Relaxed structures from a DFT study of the Σ9 (7 7 10)/(-1 -1 14)[1-10] asymmetric tilt grain boundary in bcc Ta

They can include metastable forms and reference structures, such as a clean host or a free molecule. Learned potentials proposed many of the starting structures, and made any amorphous part.

One form of the boundary (Ta224), relaxed in r2SCAN:
224
Lattice="9.3474 0 0 0 16.4413 0.0034 0 -0.0245 26.784" pbc="T T T"
Ta 0 8.221 0
Ta 4.674 8.221 0
Ta 2.337 1.398 0.237
Ta 7.011 1.395 0.236
Ta 0.023 11.043 0.46
Ta 4.651 11.043 0.46
Ta 2.337 4.215 0.626
Ta 7.011 4.223 0.7
Ta 4.704 13.862 0.941
Ta 9.317 13.862 0.941
Ta 2.337 7.038 1.139
Ta 7.011 7.054 1.185
Ta 0.041 0.257 1.473
Ta 4.633 0.257 1.473
Ta 2.337 9.886 1.616
Ta 7.011 9.916 1.601
Ta 0.009 3.068 1.852
Ta 4.664 3.068 1.852
Ta 2.337 12.793 2.13
Ta 0.014 5.853 2.34
Ta 4.66 5.853 2.34
Ta 7.011 15.611 2.447
Ta 2.337 15.567 2.619
Ta 7.011 12.815 2.67
Ta 4.715 8.685 2.801
Ta 9.307 8.685 2.801
Ta 7.011 1.9 2.993
Ta 2.337 1.878 3.1
Ta 0.131 11.462 3.2
Ta 4.542 11.462 3.2
Ta 2.337 4.703 3.525
Ta 7.011 4.699 3.555
Ta 0.143 14.396 3.693
Ta 4.53 14.396 3.693
Ta 2.337 7.546 3.771
Ta 7.011 7.477 3.906
Ta 7.011 10.258 4.363
Ta 0.029 3.584 4.534
Ta 4.645 3.584 4.534
Ta 2.337 10.329 4.481
Ta 4.769 0.738 4.651
Ta 9.252 0.738 4.651
Ta 7.011 15.04 5.05
Ta 4.692 6.318 5.252
Ta 9.329 6.318 5.252
Ta 2.337 13.028 5.428
Ta 5.597 12.447 5.48
Ta 8.424 12.447 5.48
Ta 2.337 15.927 5.488
Ta 7.011 2.303 5.703
Ta 2.337 2.292 5.85
Ta 0.062 9.712 5.877
Ta 4.612 9.712 5.877
Ta 2.337 7.798 6.293
Ta 7.011 8.019 6.465
Ta 0.046 14.78 6.588
Ta 4.628 14.78 6.588
Ta 2.337 5.09 6.748
Ta 7.011 5.18 6.695
Ta 4.745 3.275 7.135
Ta 9.276 3.275 7.135
Ta 7.011 0.117 7.388
Ta 7.011 10.599 7.444
Ta 0.026 7.604 7.702
Ta 4.648 7.604 7.702
Ta 7.011 13.71 7.715
Ta 2.337 10.09 7.771
Ta 0.692 0.644 7.896
Ta 3.982 0.644 7.896
Ta 0.191 12.202 8.009
Ta 4.483 12.202 8.009
Ta 2.337 14.572 8.22
Ta 7.011 2.757 8.67
Ta 2.337 2.875 8.712
Ta 0.008 5.174 9.011
Ta 4.666 5.174 9.011
Ta 2.337 7.449 9.227
Ta 7.011 7.403 9.225
Ta 4.71 9.804 9.42
Ta 9.311 9.804 9.42
Ta 2.337 12.157 9.734
Ta 4.789 14.599 9.691
Ta 9.232 14.599 9.691
Ta 7.011 12.059 9.819
Ta 7.011 0.253 10.105
Ta 2.337 0.32 10.151
Ta 4.691 2.591 10.25
Ta 9.33 2.591 10.25
Ta 7.011 4.902 10.6
Ta 2.337 4.951 10.63
Ta 0.005 7.298 10.841
Ta 4.668 7.298 10.841
Ta 2.337 9.642 11.069
Ta 7.011 9.629 11.09
Ta 0.037 11.996 11.278
Ta 4.636 11.996 11.278
Ta 2.337 14.32 11.471
Ta 7.011 14.267 11.513
Ta 0.024 0.156 11.75
Ta 4.649 0.156 11.75
Ta 2.337 2.497 11.96
Ta 7.011 2.458 11.956
Ta 4.68 4.754 12.212
Ta 9.341 4.754 12.212
Ta 2.337 7.124 12.443
Ta 7.011 7.112 12.438
Ta 0.011 9.47 12.707
Ta 4.662 9.47 12.707
Ta 2.337 11.817 12.929
Ta 7.011 11.814 12.901
Ta 0.004 14.151 13.156
Ta 4.669 14.151 13.156
Ta 7.011 -0.003 13.377
Ta 2.337 16.425 13.407
Ta 4.678 2.272 13.628
Ta 9.343 2.272 13.628
Ta 2.337 4.608 13.883
Ta 7.011 4.605 13.855
Ta 4.685 6.952 14.077
Ta 9.336 6.952 14.077
Ta 2.337 9.31 14.346
Ta 7.011 9.298 14.341
Ta 0.006 11.668 14.572
Ta 4.668 11.668 14.572
Ta 7.011 13.925 14.824
Ta 2.337 13.965 14.828
Ta 4.698 16.266 15.034
Ta 9.323 16.266 15.034
Ta 7.011 2.102 15.313
Ta 2.337 2.155 15.271
Ta 4.711 4.426 15.506
Ta 9.31 4.426 15.506
Ta 2.337 6.794 15.694
Ta 7.011 6.78 15.715
Ta 4.679 9.124 15.943
Ta 9.342 9.124 15.943
Ta 2.337 11.52 16.184
Ta 7.011 11.471 16.154
Ta 0.017 13.831 16.534
Ta 4.657 13.831 16.534
Ta 7.011 16.102 16.633
Ta 2.337 16.169 16.679
Ta 2.337 4.364 16.965
Ta 0.115 1.823 17.093
Ta 4.559 1.823 17.093
Ta 7.011 4.265 17.05
Ta 0.036 6.618 17.364
Ta 4.638 6.618 17.364
Ta 2.337 9.019 17.559
Ta 7.011 8.974 17.557
Ta 4.681 11.249 17.773
Ta 9.34 11.249 17.773
Ta 7.011 13.548 18.072
Ta 2.337 13.665 18.114
Ta 7.011 1.85 18.564
Ta 4.864 4.22 18.775
Ta 9.157 4.22 18.775
Ta 5.365 15.778 18.888
Ta 8.656 15.778 18.888
Ta 7.011 6.332 19.013
Ta 2.337 2.713 19.069
Ta 4.7 8.819 19.082
Ta 9.321 8.819 19.082
Ta 2.337 5.823 19.34
Ta 2.337 16.306 19.396
Ta 0.072 13.147 19.649
Ta 4.602 13.147 19.649
Ta 7.011 11.332 20.036
Ta 2.337 11.242 20.089
Ta 4.719 1.643 20.196
Ta 9.302 1.643 20.196
Ta 2.337 8.403 20.319
Ta 7.011 8.624 20.491
Ta 4.736 6.71 20.907
Ta 9.285 6.71 20.907
Ta 7.011 14.13 20.934
Ta 2.337 14.119 21.081
Ta 7.011 0.495 21.296
Ta 0.924 3.975 21.304
Ta 3.75 3.975 21.304
Ta 7.011 3.394 21.356
Ta 0.018 10.104 21.532
Ta 4.656 10.104 21.532
Ta 2.337 1.382 21.734
Ta 0.095 15.684 22.133
Ta 4.578 15.684 22.133
Ta 7.011 6.093 22.303
Ta 4.702 12.838 22.25
Ta 9.319 12.838 22.25
Ta 2.337 6.164 22.421
Ta 2.337 8.946 22.878
Ta 7.011 8.876 23.013
Ta 4.817 2.027 23.091
Ta 9.204 2.027 23.091
Ta 2.337 11.723 23.229
Ta 7.011 11.719 23.259
Ta 4.805 4.96 23.584
Ta 9.216 4.96 23.584
Ta 7.011 14.544 23.684
Ta 2.337 14.522 23.791
Ta 0.041 7.737 23.983
Ta 4.633 7.737 23.983
Ta 2.337 3.608 24.114
Ta 7.011 0.855 24.165
Ta 2.337 0.811 24.337
Ta 4.687 10.569 24.444
Ta 9.334 10.569 24.444
Ta 7.011 3.63 24.654
Ta 4.683 13.354 24.932
Ta 9.338 13.354 24.932
Ta 2.337 6.507 25.183
Ta 7.011 6.536 25.168
Ta 4.714 16.166 25.311
Ta 9.307 16.166 25.311
Ta 2.337 9.369 25.599
Ta 7.011 9.384 25.645
Ta 0.03 2.56 25.843
Ta 4.644 2.56 25.843
Ta 2.337 12.199 26.084
Ta 7.011 12.207 26.158
Ta 4.697 5.379 26.324
Ta 9.324 5.379 26.324
Ta 2.337 15.028 26.548
Ta 7.011 15.024 26.547

One form of the boundary (Ta224), relaxed in r2SCAN:
224
Lattice="9.3474 0 0 0 16.4413 0.0013 -4.6737 -0.0311 26.7837" pbc="T T T"
Ta 2.33 0.002 -0.001
Ta 7.018 0 0
Ta 0 9.601 0.248
Ta 4.674 9.629 0.235
Ta 2.354 2.824 0.464
Ta 6.994 2.824 0.464
Ta 0 12.439 0.614
Ta 4.674 12.434 0.701
Ta 2.32 5.637 0.944
Ta 7.027 5.637 0.944
Ta 0 15.262 1.165
Ta 4.674 15.272 1.164
Ta 2.389 8.472 1.474
Ta 6.959 8.472 1.474
Ta 0 1.69 1.597
Ta 4.674 1.666 1.617
Ta 2.343 11.287 1.845
Ta 7.004 11.287 1.845
Ta 4.674 4.571 2.137
Ta 2.332 14.073 2.336
Ta 7.016 14.073 2.336
Ta 0 7.376 2.45
Ta 4.674 7.355 2.612
Ta 0 4.583 2.681
Ta 2.303 0.46 2.802
Ta 7.044 0.46 2.802
Ta 0 10.134 2.974
Ta 4.674 10.098 3.111
Ta 2.471 3.235 3.203
Ta 6.876 3.235 3.203
Ta 0 12.914 3.537
Ta 4.674 12.922 3.534
Ta 2.484 6.164 3.696
Ta 6.863 6.164 3.696
Ta 4.674 15.75 3.795
Ta 0 15.688 3.892
Ta 0 2.029 4.363
Ta 4.674 2.092 4.482
Ta 2.361 11.798 4.53
Ta 6.986 11.798 4.53
Ta 2.244 8.948 4.636
Ta 7.104 8.948 4.636
Ta 0 6.807 5.049
Ta 2.317 14.533 5.253
Ta 7.03 14.533 5.253
Ta 4.674 4.793 5.447
Ta 1.411 4.218 5.484
Ta 7.937 4.218 5.484
Ta 4.674 7.695 5.489
Ta 0 10.509 5.691
Ta 2.398 1.49 5.882
Ta 6.949 1.49 5.882
Ta 4.674 10.5 5.855
Ta 4.674 16.016 6.312
Ta 0 16.226 6.451
Ta 2.384 6.549 6.589
Ta 6.963 6.549 6.589
Ta 4.674 13.304 6.74
Ta 0 13.388 6.688
Ta 2.262 11.484 7.132
Ta 7.086 11.484 7.132
Ta 0 2.364 7.449
Ta 0 8.33 7.387
Ta 0 5.483 7.719
Ta 2.36 15.82 7.703
Ta 6.987 15.82 7.703
Ta 4.674 1.871 7.773
Ta 3.026 8.858 7.898
Ta 6.321 8.858 7.898
Ta 2.524 3.975 8.014
Ta 6.824 3.975 8.014
Ta 4.674 6.346 8.224
Ta 0 10.966 8.666
Ta 4.674 11.091 8.708
Ta 2.345 13.388 9.006
Ta 7.002 13.388 9.006
Ta 0 15.619 9.22
Ta 4.674 15.664 9.231
Ta 2.302 1.578 9.424
Ta 7.046 1.578 9.424
Ta 4.674 3.933 9.737
Ta 2.221 6.373 9.692
Ta 7.126 6.373 9.692
Ta 0 3.83 9.821
Ta 0 8.467 10.104
Ta 4.674 8.537 10.152
Ta 2.319 10.806 10.247
Ta 7.029 10.806 10.247
Ta 0 13.116 10.595
Ta 4.674 13.166 10.628
Ta 2.341 15.513 10.84
Ta 7.007 15.513 10.84
Ta 0 1.402 11.09
Ta 4.674 1.417 11.071
Ta 2.374 3.771 11.282
Ta 6.973 3.771 11.282
Ta 0 6.04 11.515
Ta 4.674 6.094 11.472
Ta 2.361 8.371 11.75
Ta 6.987 8.371 11.75
Ta 0 10.672 11.954
Ta 4.674 10.713 11.957
Ta 2.33 12.97 12.209
Ta 7.018 12.97 12.209
Ta 0 15.328 12.436
Ta 4.674 15.34 12.441
Ta 2.348 1.244 12.708
Ta 6.999 1.244 12.708
Ta 0 3.588 12.905
Ta 4.674 3.592 12.932
Ta 2.341 5.925 13.158
Ta 7.006 5.925 13.158
Ta 0 8.212 13.377
Ta 4.674 8.2 13.407
Ta -2.333 10.487 13.626
Ta 2.333 10.487 13.626
Ta 0 12.821 13.852
Ta 4.674 12.824 13.879
Ta -2.325 15.168 14.075
Ta 2.325 15.168 14.075
Ta 0 1.072 14.343
Ta 4.674 1.084 14.348
Ta -2.344 3.442 14.574
Ta 2.344 3.442 14.574
Ta 0 5.7 14.826
Ta 4.674 5.741 14.83
Ta -2.313 8.041 15.034
Ta 2.313 8.041 15.034
Ta 0 10.318 15.312
Ta 4.674 10.372 15.269
Ta -2.299 12.642 15.502
Ta 2.299 12.642 15.502
Ta 0 14.995 15.713
Ta 4.674 15.01 15.693
Ta -2.333 0.9 15.944
Ta 2.333 0.9 15.944
Ta 0 3.246 16.156
Ta 4.674 3.296 16.189
Ta -2.355 5.606 16.537
Ta 2.355 5.606 16.537
Ta 0 7.875 16.632
Ta 4.674 7.945 16.679
Ta 0 12.48 17.047
Ta 4.674 12.582 16.962
Ta -2.452 10.039 17.092
Ta 2.452 10.039 17.092
Ta -2.372 14.834 17.359
Ta 2.372 14.834 17.359
Ta 0 0.748 17.553
Ta 4.674 0.793 17.564
Ta -2.328 3.025 17.778
Ta 2.328 3.025 17.778
Ta 0 5.321 18.076
Ta 4.674 5.446 18.117
Ta 0 10.067 18.56
Ta -2.15 12.437 18.769
Ta 2.15 12.437 18.769
Ta -1.648 7.554 18.886
Ta 1.648 7.554 18.886
Ta 0 14.542 19.011
Ta -2.313 0.592 19.081
Ta 2.313 0.592 19.081
Ta 4.674 10.929 19.064
Ta 4.674 14.048 19.335
Ta 4.674 8.082 19.397
Ta -2.412 4.929 19.652
Ta 2.412 4.929 19.652
Ta 0 3.108 20.044
Ta 4.674 3.024 20.096
Ta -2.29 9.863 20.195
Ta 2.29 9.863 20.195
Ta 4.674 0.186 20.333
Ta 0 0.397 20.472
Ta 0 5.913 20.929
Ta -2.275 14.922 20.902
Ta 2.275 14.922 20.902
Ta 4.674 5.903 21.093
Ta 0 8.717 21.295
Ta 0 11.62 21.336
Ta -3.263 12.195 21.3
Ta 3.263 12.195 21.3
Ta -2.357 1.879 21.53
Ta 2.357 1.879 21.53
Ta 4.674 9.605 21.735
Ta -2.43 7.464 22.148
Ta 2.43 7.464 22.148
Ta -2.312 4.614 22.253
Ta 2.312 4.614 22.253
Ta 0 14.32 22.302
Ta 4.674 14.384 22.421
Ta 4.674 0.724 22.892
Ta 0 0.663 22.989
Ta -2.19 10.248 23.087
Ta 2.19 10.248 23.087
Ta 0 3.49 23.25
Ta 4.674 3.498 23.246
Ta -2.202 13.177 23.58
Ta 2.202 13.177 23.58
Ta 0 6.315 23.672
Ta 4.674 6.278 23.809
Ta -2.37 15.952 23.982
Ta 2.37 15.952 23.982
Ta 4.674 11.829 24.102
Ta 0 9.057 24.172
Ta 4.674 9.037 24.333
Ta -2.342 2.339 24.448
Ta 2.342 2.339 24.448
Ta 0 11.841 24.647
Ta -2.331 5.126 24.939
Ta 2.331 5.126 24.939
Ta 0 14.746 25.166
Ta 4.674 14.723 25.187
Ta -2.285 7.94 25.31
Ta 2.285 7.94 25.31
Ta 0 1.141 25.62
Ta 4.674 1.151 25.619
Ta -2.354 10.775 25.84
Ta 2.354 10.775 25.84
Ta 0 3.979 26.083
Ta 4.674 3.973 26.169
Ta -2.32 13.588 26.32
Ta 2.32 13.588 26.32
Ta 0 6.783 26.548
Ta 4.674 6.811 26.536

One form of the boundary (Ta232), relaxed in r2SCAN:
232
Lattice="9.3474 0 -0.0003 4.6737 16.4413 -0.0019 -2.3331 -6.4202 27.7778" pbc="T T T"
Ta 4.684 8.218 -0.001
Ta 9.336 8.22 0
Ta 2.336 1.384 0.207
Ta 7.01 1.452 0.383
Ta 4.68 11.048 0.429
Ta 9.344 11.047 0.43
Ta 2.335 4.222 0.659
Ta 7.009 4.298 0.711
Ta 4.685 13.865 0.927
Ta 9.338 13.865 0.927
Ta 7.009 7.05 1.18
Ta 2.336 7.052 1.15
Ta 4.658 0.216 1.399
Ta 9.363 0.215 1.4
Ta 11.686 9.886 1.628
Ta 7.01 9.895 1.698
Ta 4.737 3.055 1.857
Ta 9.281 3.054 1.857
Ta 7.012 12.712 2.082
Ta 11.686 12.699 2.085
Ta 4.676 5.932 2.428
Ta 9.341 5.93 2.426
Ta 7.011 15.49 2.534
Ta 11.684 15.566 2.577
Ta 4.659 8.741 2.775
Ta 9.362 8.739 2.771
Ta 2.336 1.899 2.972
Ta 2.335 4.635 3.327
Ta 4.72 11.507 3.263
Ta 9.306 11.506 3.262
Ta 7.008 4.842 3.531
Ta 7.01 1.95 3.731
Ta 4.609 14.306 3.776
Ta 9.415 14.305 3.779
Ta 2.34 7.568 3.938
Ta 7.007 7.723 3.918
Ta 0.114 0.623 4.159
Ta 4.56 0.623 4.156
Ta 11.688 10.425 4.467
Ta 4.646 3.542 4.614
Ta 9.372 3.538 4.615
Ta 7.014 13.327 4.779
Ta 11.69 13.162 4.907
Ta 7.016 10.539 5.041
Ta 7.011 -0.599 5.427
Ta 2.337 -0.463 5.468
Ta 4.552 9.117 5.529
Ta 9.475 9.102 5.516
Ta 5.245 6.184 5.589
Ta 8.764 6.179 5.578
Ta 2.339 2.49 5.776
Ta 2.33 5.311 5.827
Ta 4.554 12.107 6.017
Ta 9.487 12.098 6.012
Ta 7.008 3.865 6.201
Ta 5.441 1.484 6.578
Ta 8.579 1.485 6.583
Ta 2.339 8.043 6.75
Ta 7.013 8.087 6.744
Ta 0.113 -1.385 7.038
Ta 4.558 -1.388 7.039
Ta 7.026 12.732 7.362
Ta 4.439 3.865 7.649
Ta 9.578 3.878 7.647
Ta 11.709 10.706 7.736
Ta 2.324 0.94 7.844
Ta 5.621 10.248 7.842
Ta 8.44 10.23 7.839
Ta 11.691 13.564 7.77
Ta 7.004 -0.19 8.286
Ta 7.013 5.72 8.26
Ta 9.446 7.639 8.307
Ta 4.58 7.679 8.325
Ta 2.343 5.678 8.433
Ta 4.655 12.595 8.902
Ta 9.391 12.582 8.893
Ta 7.008 2.905 9.016
Ta 2.34 -1.502 9.092
Ta 4.665 0.993 9.266
Ta 9.341 0.998 9.275
Ta 2.337 3.096 9.631
Ta 7.02 8.21 9.812
Ta 4.715 5.461 9.927
Ta 9.308 5.456 9.941
Ta 2.329 7.894 10.098
Ta 7.032 11.707 10.103
Ta -0.564 -1.616 10.339
Ta 5.206 -1.618 10.341
Ta 4.473 10.041 10.34
Ta 9.562 10.032 10.353
Ta 11.683 12.289 10.503
Ta 2.343 0.587 10.9
Ta 7 0.67 10.971
Ta 4.738 2.992 11.176
Ta 9.287 2.99 11.186
Ta 7.002 5.303 11.396
Ta 2.346 5.283 11.501
Ta 4.7 7.614 11.685
Ta 9.319 7.619 11.722
Ta 2.368 -2.026 12.083
Ta 7.021 9.876 12.061
Ta 11.678 9.934 12.105
Ta 4.708 12.298 12.086
Ta 9.336 12.282 12.138
Ta 6.989 -1.918 12.452
Ta 0.009 0.42 12.477
Ta 4.665 0.413 12.522
Ta 2.345 2.737 12.81
Ta 7.008 2.783 12.83
Ta 4.686 5.088 13.095
Ta 9.337 5.111 13.078
Ta 7.012 7.46 13.344
Ta 2.336 7.422 13.365
Ta 4.666 9.731 13.594
Ta 9.36 9.82 13.689
Ta 7.03 12.074 13.768
Ta 0.016 -2.067 13.923
Ta 11.671 12.085 13.854
Ta 4.658 -2.056 14.009
Ta 2.328 0.198 14.088
Ta 7.021 0.287 14.183
Ta 4.676 2.558 14.433
Ta 9.352 2.596 14.412
Ta 2.35 4.907 14.699
Ta 7.002 4.93 14.682
Ta 4.679 7.235 14.947
Ta 9.342 7.281 14.967
Ta 7.022 9.605 15.255
Ta 11.678 9.598 15.3
Ta 4.698 11.936 15.325
Ta 2.351 -2.264 15.639
Ta 6.979 -2.28 15.691
Ta 0.009 0.084 15.673
Ta 4.667 0.142 15.716
Ta 9.319 12.044 15.694
Ta 2.368 2.399 16.055
Ta 6.987 2.404 16.092
Ta 9.341 4.735 16.276
Ta 4.686 4.715 16.381
Ta 2.4 7.028 16.591
Ta 6.95 7.026 16.601
Ta 4.688 9.348 16.806
Ta 9.344 9.431 16.877
Ta 0.005 -2.271 17.274
Ta 2.125 -0.014 17.424
Ta 7.215 -0.023 17.438
Ta 6.481 11.636 17.436
Ta 12.251 11.634 17.438
Ta 4.655 -1.689 17.674
Ta 9.359 2.124 17.679
Ta 2.379 4.562 17.836
Ta 6.972 4.557 17.85
Ta 4.667 1.808 17.965
Ta 9.35 6.922 18.146
Ta 2.346 9.02 18.502
Ta 7.022 9.025 18.511
Ta 9.347 11.52 18.685
Ta 4.679 7.113 18.761
Ta 2.297 -2.564 18.884
Ta 7.032 -2.577 18.875
Ta 9.345 4.34 19.344
Ta 7.108 2.339 19.452
Ta 2.242 2.379 19.47
Ta 4.674 4.298 19.517
Ta 4.684 10.208 19.491
Ta 3.247 -0.212 19.938
Ta 6.066 -0.23 19.935
Ta 9.363 9.078 19.934
Ta -0.003 -3.546 20.007
Ta -0.022 -0.688 20.041
Ta 2.109 6.14 20.13
Ta 7.248 6.153 20.128
Ta 4.661 -2.714 20.415
Ta 7.129 11.406 20.738
Ta 11.574 11.403 20.739
Ta 4.674 1.931 21.033
Ta 9.348 1.975 21.027
Ta 3.109 8.533 21.194
Ta 6.246 8.534 21.199
Ta 4.679 6.153 21.576
Ta 2.2 -2.08 21.765
Ta 7.133 -2.089 21.76
Ta 9.358 4.707 21.95
Ta 9.348 7.528 22.001
Ta 7.136 0.901 22.248
Ta 2.923 3.839 22.199
Ta 6.442 3.834 22.188
Ta 2.212 0.916 22.261
Ta 9.35 10.481 22.309
Ta 4.676 10.617 22.35
Ta 4.671 -0.521 22.736
Ta -0.002 -3.144 22.87
Ta 4.673 -3.309 22.998
Ta 2.316 6.48 23.162
Ta 7.041 6.476 23.163
Ta -0.001 -0.407 23.31
Ta 7.128 9.395 23.621
Ta 11.574 9.395 23.618
Ta 9.347 2.45 23.839
Ta 4.68 2.295 23.859
Ta 2.272 -4.287 23.998
Ta 7.079 -4.288 24.001
Ta 4.677 8.068 24.046
Ta 4.68 5.176 24.246
Ta 9.353 5.383 24.45
Ta 2.382 -1.488 24.515
Ta 6.968 -1.489 24.514
Ta 9.351 8.119 24.805
Ta 2.326 1.279 25.006
Ta 7.029 1.277 25.002
Ta 0.003 -5.548 25.2
Ta 4.677 -5.472 25.243
Ta 7.012 4.086 25.349
Ta 2.346 4.088 25.351
Ta 0.001 -2.681 25.692
Ta 4.675 -2.694 25.696
Ta 2.406 6.964 25.92
Ta 6.95 6.963 25.921
Ta 0.001 0.132 26.149
Ta 4.677 0.123 26.079
Ta 2.324 9.803 26.378
Ta 7.03 9.802 26.378
Ta 4.678 2.968 26.597
Ta 9.352 2.966 26.627
Ta 2.35 -3.847 26.85
Ta 7.002 -3.847 26.85
Ta 4.678 5.72 27.066
Ta 9.352 5.796 27.118
Ta 2.343 -1.029 27.347
Ta 7.008 -1.03 27.348
Ta 4.677 8.566 27.394
Ta 9.351 8.634 27.57
